Relaxed structures: VCuI2F

In VCuI2F, every F atom was replaced by H, O or Cl. Each began in the structure of VCuI2F, and the atoms and the lattice relaxed within its symmetry.

VCuI2F (C2/m), spin-polarized, unstable to distortion according to a learned potential, relaxed in PBEsol (Quantum ESPRESSO):
{"group": "C2/m", "cell": {"a": 7.926, "b": 7.515, "c": 7.682, "beta": 102.41}, "sites": [["Cu", "2c", 0, 0, 0.5], ["Cu", "2d", 0, 0.5, 0.5], ["F", "4i", 0.25, 0, 0.9999], ["I", "8j", 0.0741, 0.25, 0.278], ["V", "2a", 0, 0, 0], ["V", "2b", 0, 0.5, 0]]}

VCuI2H (P2/m), held on the lattice of VCuI2F, spin-polarized, relaxed in PBEsol (Quantum ESPRESSO):
{"group": "P2/m", "cell": {"a": 3.964, "b": 3.759, "c": 7.668, "beta": 102.25}, "sites": [["Cu", "1h", 0.5, 0.5, 0.5], ["H", "1b", 0, 0.5, 0], ["I", "2m", 0.3406, 0, 0.7238], ["V", "1e", 0.5, 0.5, 0]]}
